Relaxed point defects in Tl4Zr2Si3O12 (R-3c)

Each is one defect in a periodic cell, named by the atoms that it adds and removes. Nearby atoms may have rearranged, and its site needn't be the most stable one. Unless it was free, the lattice is the bulk crystal's, which may come from another functional.

O in place of one Zr atom (O49Si12Tl16Zr7, charge -3, atomic moments summing to 0.8 μB), loosely relaxed in r2SCAN:
84
Lattice="-9.4988 0 0 -4.7494 -8.2262 0 -4.7494 -2.7421 15.7082" pbc="T T T"
Tl -0.23 -0.317 0.174
Zr -4.768 -2.743 0.34
O -8.555 -7.065 0.518
O -8.502 -4.024 0.509
O -10.994 -5.421 0.79
Tl -5.914 -5.936 1.568
O -3.676 -4.092 1.593
O -4.385 -1.165 1.673
Si -7.942 -3.305 1.85
O -6.315 -3.231 1.764
Si -8.434 -7.93 1.891
O -13.005 -6.691 1.902
Si -12.145 -5.311 1.933
O -8.492 -1.777 1.952
Tl -11.604 -8.435 2.356
O -6.927 -8.16 2.389
Tl -10.954 -2.303 2.377
O -9.21 -7.058 3.067
O -8.515 -4.157 3.138
O -11.371 -5.109 3.374
O -5.77 -5.144 3.801
Tl -4.676 -2.95 3.874
Zr -9.555 -5.482 4.282
O -11.974 -8.608 4.554
O -5.495 -6.326 4.667
O -10.602 -1.824 4.681
Tl -7.65 -8.385 5.026
Tl -7.843 -2.691 5.417
O -7.84 -5.612 5.673
O -10.388 -6.865 5.766
Tl -12.688 -5.433 5.812
Si -11.264 -8.236 5.946
O -10.236 -4.104 5.883
Si -6.251 -5.703 6.016
Si -10.879 -2.598 6.051
O -2.963 -2.71 6.437
O -5.617 -4.287 6.462
O -5.577 -1.232 6.459
O -12.486 -8.039 7.066
O -5.862 -6.862 7.124
O -10.123 -1.73 7.245
Zr -4.719 -2.714 7.601
Tl -9.335 -5.585 7.736
Zr -14.225 -8.251 8.151
O -13.158 -4.235 8.604
O -6.543 -2.921 8.64
O -8.718 -9.393 8.746
Tl -11.053 -8.047 9.519
O -13.472 -6.696 9.544
O -13.254 -9.608 9.597
O -15.918 -8.337 9.557
Tl -6.435 -5.565 9.692
Tl -10.899 -2.81 9.707
Si -12.85 -5.202 9.867
Si -7.524 -2.671 9.908
Si -8.004 -8.571 9.953
O -8.643 -7.088 10.234
O -11.247 -5.402 10.161
O -8.494 -3.947 10.285
O -13.551 -4.423 11.137
O -6.474 -2.396 11.145
O -8.236 -9.528 11.266
Zr -9.508 -5.517 11.449
Tl -14.339 -8.191 11.713
Zr -4.698 -2.719 12.174
O -10.613 -7.013 12.327
O -7.771 -5.743 12.513
O -10.303 -3.908 12.503
O -5.749 -4.208 13.399
O -10.226 -9.418 13.461
O -12.58 -2.899 13.541
Tl -7.885 -2.63 13.553
Si -10.895 -7.93 13.651
Tl -12.828 -5.533 13.685
Si -6.732 -5.485 13.756
Si -10.964 -3.108 13.781
O -12.494 -8.2 13.898
O -15.098 -9.828 13.995
O -15.251 -6.775 14.016
Tl -7.891 -8.441 14.238
O -10.239 -7.037 14.855
O -7.72 -5.179 15.026
O -10.68 -4.084 15.051
Zr -14.187 -8.265 15.266

O in place of one Zr atom (O49Si12Tl16Zr7, charge -5, atomic moments summing to 0.8 μB), loosely relaxed in r2SCAN:
84
Lattice="-9.4988 0 0 -4.7494 -8.2262 0 -4.7494 -2.7421 15.7082" pbc="T T T"
O -8.771 -3.826 0.421
Zr -4.75 -2.812 0.371
Tl -9.546 -0.266 0.396
O -11.193 -5.492 0.605
O -8.618 -6.937 0.664
O -6.486 -3.073 1.453
O -4.199 -1.194 1.553
O -3.759 -4.138 1.677
O -13.205 -6.754 1.783
Si -12.279 -5.435 1.823
Si -8.055 -3.322 1.796
Si -8.283 -7.967 1.885
O -6.708 -8.231 2.055
Tl -6.031 -5.774 2.051
Tl -11.444 -8.435 2.345
O -8.615 -1.872 2.305
Tl -11.115 -2.456 2.379
O -8.621 -4.399 2.909
O -8.918 -7.265 3.235
O -11.398 -5.432 3.21
Tl -4.364 -2.298 4.089
Zr -9.628 -5.582 4.225
O -6.487 -3.371 4.21
O -5.733 -5.922 4.459
Tl -8.373 -2.134 4.729
O -12.14 -8.352 4.812
O -10.728 -1.662 4.799
Si -6.478 -4.679 5.167
O -7.995 -5.159 5.539
Tl -7.249 -7.878 5.597
O -10.428 -4.126 5.615
Tl -13.109 -5.833 5.737
O -10.238 -6.95 5.808
Si -11.165 -8.263 6.113
Si -10.924 -2.646 6.081
O -5.511 -1.367 6.29
O -5.643 -4.228 6.495
O -2.972 -2.728 6.538
O -14.834 -7.294 7.036
O -9.995 -2.015 7.299
O -12.129 -8.154 7.442
Tl -9.58 -5.384 7.648
Zr -4.723 -2.746 7.64
Zr -14.034 -8.492 8.247
Tl -6.458 -5.708 8.647
O -8.775 -9.32 8.672
O -13.245 -4.327 8.667
O -6.455 -2.918 8.775
O -15.907 -8.475 9.558
O -13.557 -6.783 9.639
O -13.262 -9.85 9.831
Tl -10.917 -2.921 9.771
Si -8.003 -8.622 9.916
Si -12.892 -5.306 9.918
Tl -11.071 -8.208 9.973
Si -7.479 -2.872 10.031
O -8.615 -7.137 10.23
O -11.279 -5.528 10.186
O -8.407 -4.203 10.202
O -8.313 -9.629 11.184
O -13.543 -4.516 11.2
O -6.519 -2.656 11.331
Zr -9.396 -5.579 11.424
Tl -14.344 -8.21 11.708
Zr -4.684 -2.856 12.233
O -10.512 -7.033 12.445
O -10.18 -3.859 12.372
O -7.721 -5.728 12.544
O -10.213 -9.499 13.479
O -5.662 -4.277 13.492
O -12.456 -2.933 13.473
Si -10.836 -7.999 13.729
Si -10.839 -3.132 13.684
Tl -12.728 -5.56 13.764
Si -6.666 -5.542 13.781
Tl -7.839 -8.446 13.891
O -15.185 -6.844 13.92
Tl -7.766 -2.696 13.925
O -14.995 -9.854 13.963
O -12.44 -8.222 13.99
O -10.498 -4.136 14.912
O -10.119 -7.218 14.96
O -7.614 -5.352 15.088
Zr -14.237 -8.257 15.262

O in place of one Si atom (O49Si11Tl16Zr8, charge +2), loosely relaxed in r2SCAN:
84
Lattice="-9.4988 0 0 -4.7494 -8.2262 0 -4.7494 -2.7421 15.7082" pbc="T T T"
Zr -4.834 -2.633 0.305
O -8.452 -6.914 0.645
O -11.262 -5.838 0.762
O -8.811 -3.9 0.837
Tl -11.154 -2.581 1.527
O -3.772 -4.256 1.596
O -6.489 -2.746 1.617
O -4.143 -1.092 1.714
Tl -6.17 -5.42 1.759
Si -8.205 -7.852 1.941
Si -12.284 -5.511 1.995
Si -8.069 -2.97 1.96
O -6.597 -8.095 2.186
O -8.75 -1.504 2.257
O -13.171 -6.821 2.463
Tl -11.105 -8.56 3.015
O -8.799 -6.994 3.244
O -11.263 -5.054 3.236
O -8.187 -3.81 3.38
Zr -14.537 -8.258 3.467
Tl -4.165 -2.935 3.871
Zr -9.514 -5.298 4.185
O -10.995 -1.413 4.491
O -5.541 -6.777 4.691
O -13.195 -9.059 5.08
Tl -7.527 -2.923 5.466
O -12.385 -8.022 5.584
O -7.498 -5.212 5.596
O -9.708 -3.511 5.557
O -10.463 -6.14 5.748
Si -10.816 -2.316 5.831
Tl -8.514 -8.213 5.872
Si -6.038 -5.906 5.954
O -5.688 -2.023 6.037
O -4.928 -4.704 6.207
O -12.27 -3.001 6.218
Tl -12.287 -5.313 6.391
O -12.935 -7.519 6.857
O -10.324 -1.459 7.11
O -6.183 -6.807 7.296
Zr -4.726 -2.886 7.593
Tl -8.915 -5.367 7.919
Zr -14.503 -8.2 8.285
O -12.956 -4.409 8.424
O -8.736 -9.451 8.536
O -6.501 -3.172 8.509
Tl -11.1 -7.973 8.826
O -13.161 -9.663 9.335
O -13.456 -6.736 9.497
O -16.037 -8.364 9.616
Si -12.79 -5.273 9.828
Si -7.506 -2.744 9.772
Si -8.149 -8.605 9.853
Tl -10.872 -2.818 9.894
O -8.816 -7.137 10.121
O -11.199 -5.485 10.112
O -8.487 -4.003 10.174
Tl -6.39 -5.663 10.293
O -13.509 -4.374 10.985
O -6.463 -2.443 10.995
O -8.405 -9.581 11.122
Zr -9.591 -5.577 11.472
Tl -13.938 -8.318 11.795
Zr -4.773 -2.748 12.105
O -10.262 -3.841 12.406
O -10.649 -6.939 12.503
O -7.78 -5.753 12.516
O -5.744 -4.215 13.373
O -12.534 -2.852 13.417
O -10.297 -9.417 13.481
Tl -7.848 -8.336 13.625
Si -10.921 -3.033 13.677
Tl -7.849 -2.608 13.704
Si -10.927 -7.923 13.787
Si -6.74 -5.469 13.761
Tl -12.86 -5.475 13.908
O -15.051 -9.76 13.974
O -12.534 -8.113 14.095
O -15.266 -6.739 14.145
O -10.24 -7.103 15.041
O -7.759 -5.152 15.014
O -10.589 -4.001 14.961
Zr -14.32 -8.269 15.375
Tl -18.718 -10.799 15.67

O in place of one Si atom (O49Si11Tl16Zr8, charge -2), loosely relaxed in r2SCAN:
84
Lattice="-9.4988 0 0 -4.7494 -8.2262 0 -4.7494 -2.7421 15.7082" pbc="T T T"
Tl -13.92 -8.088 0.061
Zr -4.757 -2.66 0.353
O -8.43 -6.904 0.593
O -11.317 -5.862 0.606
O -8.835 -3.833 0.713
O -6.519 -2.711 1.491
O -3.761 -4.283 1.597
O -4.071 -1.103 1.661
Si -8.135 -7.86 1.877
Si -12.247 -5.537 1.922
Tl -6.189 -5.356 1.911
Si -8.091 -2.94 1.903
Tl -11.217 -2.624 1.964
O -6.514 -8.086 2.08
O -8.786 -1.473 2.164
O -13.151 -6.83 2.425
O -11.141 -5.201 3.079
Tl -10.995 -8.489 3.161
O -8.709 -7.033 3.158
O -8.168 -3.845 3.24
Zr -14.504 -8.188 3.518
Zr -9.36 -5.305 4.213
Tl -4.9 -3.029 4.25
O -11.006 -1.323 4.445
O -5.519 -6.674 4.737
O -8.425 -0.947 4.833
O -10.168 -3.665 5.385
O -12.515 -8.062 5.478
Tl -12.449 -5.386 5.49
O -10.227 -6.438 5.57
O -7.701 -5.463 5.565
Si -10.985 -2.308 5.754
Tl -8.444 -8.205 5.893
Si -6.191 -5.86 6.002
O -3.005 -2.717 6.167
O -5.556 -1.717 6.303
O -5.414 -4.482 6.368
Tl -7.769 -2.772 6.519
O -13.006 -7.845 6.811
O -10.356 -1.518 7.056
O -6.158 -6.831 7.32
Tl -9.498 -5.175 7.604
Zr -4.601 -2.885 7.595
Zr -14.485 -8.227 8.226
Tl -10.946 -8.004 8.356
O -12.872 -4.344 8.506
O -8.668 -9.416 8.636
O -6.301 -3.053 8.803
O -13.109 -9.641 9.402
O -13.446 -6.746 9.47
O -15.972 -8.383 9.69
Si -12.781 -5.28 9.822
Tl -10.842 -2.854 9.81
Si -8.097 -8.605 9.924
Si -7.448 -2.694 9.917
Tl -6.425 -5.629 9.997
O -8.761 -7.138 10.186
O -11.213 -5.503 10.228
O -8.446 -3.97 10.223
O -13.536 -4.439 11.045
O -8.368 -9.597 11.191
O -6.537 -2.388 11.247
Zr -9.526 -5.574 11.438
Tl -13.805 -8.258 11.688
Zr -4.73 -2.795 12.146
O -10.213 -3.819 12.38
O -7.706 -5.693 12.508
O -10.537 -6.941 12.553
O -12.472 -2.87 13.441
O -10.231 -9.428 13.542
O -5.672 -4.213 13.467
Tl -7.807 -8.338 13.605
Si -10.849 -3.039 13.665
Si -10.857 -7.932 13.818
Si -6.683 -5.48 13.771
Tl -7.796 -2.622 13.793
O -14.995 -9.754 13.93
Tl -12.769 -5.483 13.927
O -15.193 -6.767 14.047
O -12.475 -8.113 14.079
O -10.469 -4.01 14.93
O -10.197 -7.139 15.092
O -7.67 -5.248 15.059
Zr -14.293 -8.237 15.341

O in place of one Si atom (O49Si11Tl16Zr8, charge -4), loosely relaxed in r2SCAN:
84
Lattice="-9.4988 0 0 -4.7494 -8.2262 0 -4.7494 -2.7421 15.7082" pbc="T T T"
Tl -14.014 -8.071 0.119
Zr -4.792 -2.656 0.333
O -8.356 -6.89 0.41
O -11.233 -5.782 0.591
O -8.798 -3.841 0.639
O -3.725 -4.266 1.46
O -6.498 -2.744 1.491
O -4.058 -1.074 1.498
Si -8.113 -7.838 1.721
Si -8.076 -2.955 1.844
O -6.509 -8.111 1.917
Si -12.233 -5.533 1.872
Tl -11.218 -2.594 1.898
Tl -6.158 -5.393 2.045
O -8.797 -1.502 2.033
O -13.195 -6.807 2.218
O -8.659 -6.94 2.965
O -11.212 -5.205 3.109
O -8.254 -3.852 3.177
Zr -14.399 -8.263 3.491
Tl -10.676 -8.726 3.702
Zr -9.355 -5.372 4.19
Tl -4.206 -3.247 4.241
O -12.874 -8.476 4.53
O -5.572 -6.569 4.484
O -10.837 -1.443 4.546
O -10.149 -6.752 5.349
O -10.128 -3.844 5.476
Tl -12.476 -6.109 5.596
O -7.697 -5.532 5.593
Si -6.119 -5.836 5.84
Tl -7.655 -2.529 5.824
Si -10.824 -2.419 5.875
O -5.215 -1.736 5.994
Tl -8.224 -8.23 6.222
O -5.392 -4.421 6.182
O -12.312 -2.793 6.43
O -12.489 -8.352 6.984
O -5.708 -6.843 7.088
O -10.061 -1.619 7.084
Zr -4.72 -2.863 7.512
Tl -9.859 -5.601 7.578
O -12.176 -7.378 8.056
Zr -14.096 -8.18 8.216
O -6.593 -2.952 8.479
O -8.91 -9.377 8.627
O -13.259 -4.383 8.656
Tl -10.987 -2.831 9.296
Tl -6.545 -5.65 9.365
O -16.065 -8.389 9.461
O -13.294 -9.694 9.559
Si -8.157 -8.567 9.828
Si -7.559 -2.766 9.779
O -13.707 -6.693 9.933
Si -12.936 -5.242 9.989
O -8.788 -7.072 10.118
O -8.572 -4.029 10.058
O -11.323 -5.451 10.228
Tl -11.224 -8.143 10.326
O -8.399 -9.517 11.143
O -6.522 -2.642 11.052
O -13.544 -4.364 11.229
Zr -9.5 -5.398 11.375
Tl -14.578 -8.361 11.682
Zr -4.751 -2.72 12.144
O -10.219 -3.706 12.331
O -7.691 -5.618 12.382
O -10.507 -6.765 12.559
O -10.334 -9.318 13.366
O -12.503 -2.797 13.404
O -5.726 -4.131 13.486
Tl -7.844 -2.55 13.633
Si -10.933 -7.828 13.734
Si -6.72 -5.426 13.69
Si -10.897 -3.015 13.653
Tl -7.91 -8.287 13.869
O -12.56 -8.022 13.882
Tl -12.853 -5.406 13.873
O -15.051 -9.755 13.998
O -15.242 -6.725 13.968
O -7.744 -5.241 14.946
O -10.543 -4.043 14.867
O -10.295 -7.147 15.067
Zr -14.259 -8.199 15.274

O in place of one Si atom (O49Si11Tl16Zr8, charge +1, atomic moments summing to 0.8 μB), loosely relaxed in r2SCAN:
84
Lattice="-9.4988 0 0 -4.7494 -8.2262 0 -4.7494 -2.7421 15.7082" pbc="T T T"
Zr -4.821 -2.635 0.312
O -8.396 -6.943 0.578
O -11.23 -5.854 0.783
O -8.79 -3.927 0.877
O -3.757 -4.284 1.583
O -6.476 -2.741 1.613
Tl -11.151 -2.605 1.573
O -4.118 -1.1 1.695
Tl -6.15 -5.41 1.802
Si -8.167 -7.863 1.892
Si -12.267 -5.528 2.01
Si -8.051 -2.965 1.983
O -6.562 -8.109 2.166
O -8.746 -1.5 2.241
O -13.156 -6.839 2.469
Tl -11.059 -8.564 3.068
O -8.764 -6.983 3.162
O -11.27 -5.078 3.263
O -8.137 -3.781 3.414
Zr -14.524 -8.265 3.493
Tl -4.195 -2.991 3.94
Zr -9.468 -5.326 4.172
O -10.969 -1.428 4.479
O -5.523 -6.76 4.706
O -8.444 -0.9 5.047
Tl -7.526 -2.966 5.539
O -12.419 -8.079 5.589
O -7.567 -5.269 5.579
O -9.789 -3.562 5.582
O -10.233 -6.344 5.679
Si -10.846 -2.312 5.845
Tl -8.556 -8.232 5.861
Si -6.073 -5.886 5.958
O -5.715 -1.95 6.011
Tl -12.263 -5.379 6.243
O -5.095 -4.602 6.21
O -12.343 -2.854 6.259
O -12.924 -7.683 6.889
O -10.29 -1.469 7.113
O -6.176 -6.799 7.298
Zr -4.7 -2.891 7.551
Tl -9.037 -5.31 7.861
Zr -14.497 -8.19 8.272
O -13.042 -4.345 8.495
O -6.545 -3.116 8.471
O -8.768 -9.432 8.563
Tl -11.096 -7.959 8.805
O -13.173 -9.629 9.397
O -13.458 -6.726 9.512
O -16.046 -8.356 9.616
Si -12.812 -5.251 9.843
Tl -10.883 -2.811 9.83
Si -7.506 -2.723 9.766
Si -8.157 -8.595 9.863
O -8.816 -7.124 10.141
O -11.213 -5.456 10.117
Tl -6.416 -5.631 10.195
O -8.492 -3.975 10.191
O -6.437 -2.453 10.981
O -8.389 -9.573 11.14
O -13.51 -4.41 11.065
Zr -9.586 -5.555 11.454
Tl -13.977 -8.277 11.761
Zr -4.76 -2.751 12.107
O -10.27 -3.823 12.402
O -10.637 -6.912 12.512
O -7.763 -5.736 12.508
O -5.741 -4.197 13.403
O -12.532 -2.842 13.44
O -10.299 -9.403 13.473
Tl -7.849 -8.328 13.641
Tl -7.855 -2.595 13.625
Si -10.917 -3.027 13.683
Si -10.926 -7.909 13.782
Si -6.734 -5.461 13.763
Tl -12.858 -5.462 13.924
O -15.05 -9.754 13.986
O -12.537 -8.095 14.075
O -15.259 -6.731 14.158
O -10.244 -7.108 15.049
O -7.755 -5.153 15.015
O -10.572 -4.005 14.956
Zr -14.3 -8.272 15.376
Tl -18.732 -10.798 15.693

O in place of one Si atom (O49Si11Tl16Zr8, charge -1, atomic moments summing to 0.8 μB), loosely relaxed in r2SCAN:
84
Lattice="-9.4988 0 0 -4.7494 -8.2262 0 -4.7494 -2.7421 15.7082" pbc="T T T"
Tl -13.934 -8.113 0.03
Zr -4.761 -2.662 0.338
O -8.459 -6.917 0.62
O -11.307 -5.856 0.641
O -8.838 -3.843 0.736
O -6.515 -2.728 1.519
O -3.761 -4.29 1.608
O -4.085 -1.126 1.681
Tl -6.194 -5.39 1.817
Si -8.165 -7.876 1.901
Si -12.254 -5.549 1.945
Si -8.09 -2.964 1.925
Tl -11.213 -2.631 1.917
O -6.542 -8.098 2.093
O -8.783 -1.499 2.215
O -13.16 -6.849 2.422
Tl -11.057 -8.556 3.081
O -11.167 -5.219 3.133
O -8.735 -7.062 3.198
O -8.16 -3.881 3.26
Zr -14.536 -8.187 3.501
Tl -4.726 -3.081 4.131
Zr -9.364 -5.308 4.207
O -11.031 -1.289 4.495
O -5.49 -6.641 4.702
O -8.427 -0.887 4.871
O -10.109 -3.633 5.386
O -12.478 -8.042 5.519
O -7.694 -5.472 5.569
Tl -12.426 -5.413 5.606
O -10.19 -6.426 5.663
Si -10.963 -2.3 5.78
Tl -8.613 -8.2 5.888
Si -6.175 -5.865 5.98
O -2.976 -2.73 6.204
O -5.541 -1.676 6.196
O -5.401 -4.478 6.349
Tl -7.655 -2.752 6.3
O -12.938 -7.856 6.862
O -10.288 -1.559 7.081
O -6.143 -6.866 7.272
Tl -9.432 -5.091 7.647
Zr -4.592 -2.891 7.587
Zr -14.478 -8.237 8.235
O -12.92 -4.318 8.521
O -8.697 -9.408 8.612
Tl -10.987 -7.935 8.569
O -6.367 -3.033 8.695
O -13.123 -9.628 9.408
O -13.442 -6.735 9.468
O -15.985 -8.373 9.663
Si -12.786 -5.268 9.831
Si -8.105 -8.599 9.904
Tl -10.849 -2.827 9.888
Si -7.459 -2.693 9.878
Tl -6.43 -5.625 9.999
O -8.763 -7.128 10.17
O -11.206 -5.488 10.196
O -8.449 -3.966 10.219
O -13.528 -4.441 11.06
O -8.37 -9.591 11.171
O -6.499 -2.407 11.176
Zr -9.525 -5.571 11.443
Tl -13.844 -8.24 11.717
Zr -4.731 -2.788 12.14
O -10.216 -3.831 12.393
O -10.556 -6.943 12.532
O -7.709 -5.7 12.505
O -12.476 -2.865 13.439
O -10.236 -9.428 13.528
O -5.68 -4.209 13.455
Tl -7.807 -8.339 13.597
Si -10.856 -3.04 13.674
Si -10.864 -7.931 13.802
Si -6.685 -5.478 13.769
Tl -7.8 -2.617 13.764
O -15 -9.757 13.939
Tl -12.78 -5.485 13.936
O -12.477 -8.118 14.088
O -15.199 -6.765 14.059
O -10.482 -4.008 14.942
O -10.193 -7.13 15.069
O -7.674 -5.234 15.056
Zr -14.302 -8.246 15.348

O in place of one Si atom (O49Si11Tl16Zr8, charge -3, atomic moments summing to 0.9 μB), loosely relaxed in r2SCAN:
84
Lattice="-9.4988 0 0 -4.7494 -8.2262 0 -4.7494 -2.7421 15.7082" pbc="T T T"
Tl -13.988 -8.031 0.117
Zr -4.793 -2.644 0.325
O -8.324 -6.924 0.408
O -11.211 -5.825 0.637
O -8.763 -3.902 0.723
O -3.719 -4.31 1.48
O -6.475 -2.732 1.515
O -4.055 -1.081 1.542
Si -8.094 -7.846 1.738
Tl -11.194 -2.607 1.78
Si -12.206 -5.546 1.916
Si -8.049 -2.952 1.884
O -6.493 -8.134 1.953
Tl -6.141 -5.4 2.007
O -8.794 -1.502 2.008
O -13.121 -6.84 2.342
O -8.635 -6.914 2.968
O -11.177 -5.153 3.135
O -8.169 -3.785 3.269
Tl -10.773 -8.619 3.533
Zr -14.423 -8.294 3.498
Zr -9.326 -5.337 4.185
Tl -4.24 -3.208 4.162
O -5.563 -6.604 4.504
O -10.92 -1.437 4.522
O -12.962 -8.808 4.586
O -10.146 -6.7 5.346
O -10.043 -3.775 5.488
Tl -12.466 -6.075 5.602
O -7.686 -5.522 5.634
Si -6.107 -5.85 5.852
Si -10.842 -2.396 5.857
Tl -7.635 -2.412 5.901
O -5.404 -1.767 5.938
Tl -8.312 -8.233 6.104
O -5.356 -4.442 6.174
O -12.337 -2.797 6.393
O -12.527 -8.317 6.937
O -5.729 -6.857 7.101
O -10.047 -1.614 7.055
Zr -4.706 -2.896 7.495
Tl -9.834 -5.586 7.623
O -12.179 -7.407 8.04
Zr -14.114 -8.178 8.229
O -6.614 -2.958 8.424
O -8.918 -9.383 8.569
O -13.286 -4.356 8.674
Tl -10.963 -2.82 9.341
O -16.074 -8.393 9.434
Tl -6.559 -5.663 9.39
O -13.291 -9.7 9.536
Si -8.171 -8.579 9.788
Si -7.556 -2.773 9.752
O -13.704 -6.689 9.907
Si -12.935 -5.241 9.996
O -8.805 -7.088 10.096
O -8.57 -4.031 10.051
O -11.319 -5.444 10.207
Tl -11.245 -8.142 10.362
O -6.491 -2.657 11
O -8.407 -9.543 11.094
O -13.534 -4.387 11.25
Zr -9.496 -5.402 11.382
Tl -14.607 -8.312 11.708
Zr -4.741 -2.721 12.136
O -10.218 -3.708 12.329
O -7.683 -5.629 12.389
O -10.516 -6.746 12.567
O -10.33 -9.305 13.352
O -12.499 -2.791 13.402
O -5.728 -4.121 13.495
Si -10.892 -3.009 13.65
Tl -7.841 -2.533 13.575
Si -10.933 -7.82 13.738
Si -6.716 -5.42 13.7
Tl -7.903 -8.284 13.896
O -12.56 -8.012 13.897
Tl -12.864 -5.395 13.934
O -15.043 -9.75 14
O -15.24 -6.715 14.018
O -7.754 -5.223 14.947
O -10.535 -4.035 14.871
O -10.291 -7.139 15.073
Zr -14.242 -8.223 15.305

O in place of one Tl atom (O49Si12Tl15Zr8, charge +1), loosely relaxed in r2SCAN:
84
Lattice="-9.4988 0 0 -4.7494 -8.2262 0 -4.7494 -2.7421 15.7082" pbc="T T T"
O -13.04 -8.15 0.133
Zr -4.796 -2.921 0.277
O -8.729 -3.617 0.558
O -8.327 -6.798 0.659
O -11.051 -5.928 0.909
Tl -11.359 -8.428 1.354
O -3.685 -4.317 1.507
O -4.497 -0.886 1.587
O -6.443 -2.819 1.679
Tl -6.088 -5.663 1.914
Si -8.258 -7.797 1.959
Si -8.036 -3.066 1.996
Tl -11.153 -2.464 1.953
Si -12.154 -5.488 2.067
O -6.719 -8.198 2.321
O -8.631 -1.581 2.346
O -12.985 -6.841 2.476
O -8.368 -4.145 3.141
O -8.992 -7.039 3.189
O -11.28 -4.967 3.332
Zr -14.18 -8.251 3.623
Tl -4.718 -2.767 4.006
Zr -9.506 -5.435 4.312
O -5.453 -6.578 4.557
O -10.553 -1.481 4.571
O -12.494 -8.502 4.691
O -10.466 -6.946 5.561
O -7.738 -5.584 5.564
O -10.247 -3.913 5.661
Tl -8.05 -8.215 5.828
Si -6.128 -5.785 5.839
Si -11.417 -8.244 5.903
Tl -12.573 -5.364 5.934
Si -10.893 -2.42 5.879
O -5.51 -4.28 6.112
Tl -7.839 -2.88 6.069
O -5.672 -1.31 6.134
O -3.004 -2.632 6.155
O -5.768 -6.763 7.111
O -10.22 -1.601 7.133
O -12.388 -8.027 7.211
Zr -4.714 -2.743 7.506
Tl -9.529 -5.564 7.869
Zr -14.223 -8.207 8.156
O -8.77 -9.302 8.482
O -13.144 -4.206 8.472
O -6.499 -2.939 8.532
O -13.283 -9.692 9.5
O -15.971 -8.317 9.472
O -13.455 -6.674 9.503
Tl -6.405 -5.603 9.742
Si -8.076 -8.53 9.755
Si -12.839 -5.17 9.775
Si -7.559 -2.761 9.786
Tl -10.889 -2.742 9.751
Tl -11.181 -8.11 9.872
O -8.54 -4.059 10.027
O -8.718 -7.054 10.075
O -11.235 -5.359 10.081
O -8.404 -9.538 11.02
O -13.606 -4.371 10.984
O -6.56 -2.606 11.088
Zr -9.484 -5.505 11.397
Tl -14.375 -8.104 11.726
Zr -4.71 -2.708 11.98
O -10.649 -6.823 12.413
O -7.695 -5.768 12.439
O -10.031 -3.812 12.429
O -12.482 -3.106 13.229
O -10.345 -9.34 13.28
O -5.657 -4.38 13.538
Si -10.986 -7.863 13.613
Si -10.886 -3.19 13.655
Tl -7.739 -2.635 13.734
Si -6.785 -5.616 13.767
O -12.591 -8.013 13.951
O -15.056 -9.933 14.114
O -15.358 -6.893 14.182
Tl -8.046 -8.786 14.449
Tl -13.452 -4.528 14.925
O -10.754 -4.246 14.929
O -10.303 -7.168 14.955
O -7.81 -5.255 15.007
Zr -14.217 -8.293 15.231

O in place of one Tl atom (O49Si12Tl15Zr8, charge -1), loosely relaxed in r2SCAN:
84
Lattice="-9.4988 0 0 -4.7494 -8.2262 0 -4.7494 -2.7421 15.7082" pbc="T T T"
Zr -4.751 -2.719 0.286
O -8.445 -7.03 0.674
O -11.179 -5.706 0.785
O -8.773 -3.969 0.819
Tl -5.882 -5.83 1.229
O -3.725 -4.212 1.607
O -6.433 -2.964 1.603
O -3.999 -1.224 1.689
Tl -11.263 -8.366 1.8
Tl -11.104 -2.556 1.892
Si -8.109 -7.966 2.002
Si -12.227 -5.449 2.051
Si -7.995 -3.184 2.062
O -6.511 -8.151 2.314
O -8.617 -1.708 2.436
O -13.168 -6.689 2.571
O -8.848 -7.179 3.233
O -11.179 -5.108 3.269
O -8.209 -4.173 3.339
Zr -14.23 -8.236 3.621
Tl -4.862 -2.892 3.823
Zr -9.43 -5.507 4.288
O -10.574 -1.496 4.595
O -12.47 -8.489 4.667
O -5.517 -6.685 4.705
O -10.468 -6.95 5.59
O -10.243 -3.951 5.635
O -7.784 -5.642 5.675
Tl -12.61 -5.363 5.658
Tl -8.069 -8.3 5.803
Si -11.441 -8.239 5.913
Si -6.175 -5.84 5.946
Si -10.893 -2.46 5.88
Tl -7.833 -2.879 5.956
O -5.55 -4.338 6.176
O -3.002 -2.681 6.155
O -5.702 -1.293 6.209
O -10.228 -1.638 7.146
O -12.449 -7.996 7.192
O -5.862 -6.778 7.254
Zr -4.726 -2.784 7.48
Tl -9.517 -5.569 7.817
Zr -14.252 -8.226 8.189
O -13.16 -4.274 8.401
O -8.723 -9.372 8.516
O -6.511 -2.989 8.522
O -13.286 -9.719 9.501
O -13.471 -6.699 9.521
O -15.951 -8.349 9.557
Si -12.848 -5.191 9.721
Tl -10.922 -2.757 9.704
Si -8.067 -8.571 9.799
Tl -11.132 -8.158 9.769
Si -7.551 -2.786 9.782
Tl -6.413 -5.655 9.999
O -11.242 -5.391 9.984
O -8.536 -4.08 10.037
O -8.73 -7.09 10.067
O -13.521 -4.339 10.941
O -8.371 -9.568 11.064
O -6.552 -2.589 11.067
Zr -9.601 -5.494 11.364
Tl -14.116 -8.131 11.784
Zr -4.695 -2.763 12.052
O -10.825 -6.807 12.31
O -10.137 -3.777 12.382
O -7.92 -5.836 12.457
O -10.277 -9.275 13.174
O -5.778 -4.434 13.24
O -12.523 -3.004 13.334
Si -10.883 -7.812 13.591
Tl -7.745 -2.591 13.639
Si -6.855 -5.583 13.659
Si -10.922 -3.132 13.66
O -15.163 -9.815 14.042
O -15.655 -7.076 14.016
O -12.445 -8.004 14.135
Tl -17.24 -8.581 14.447
O -9.968 -7.062 14.752
O -10.598 -4.106 14.939
O -7.723 -5.169 14.986
Zr -14.086 -8.268 15.423
Tl -13.82 -3.878 15.363
O -8.903 -9.754 15.58
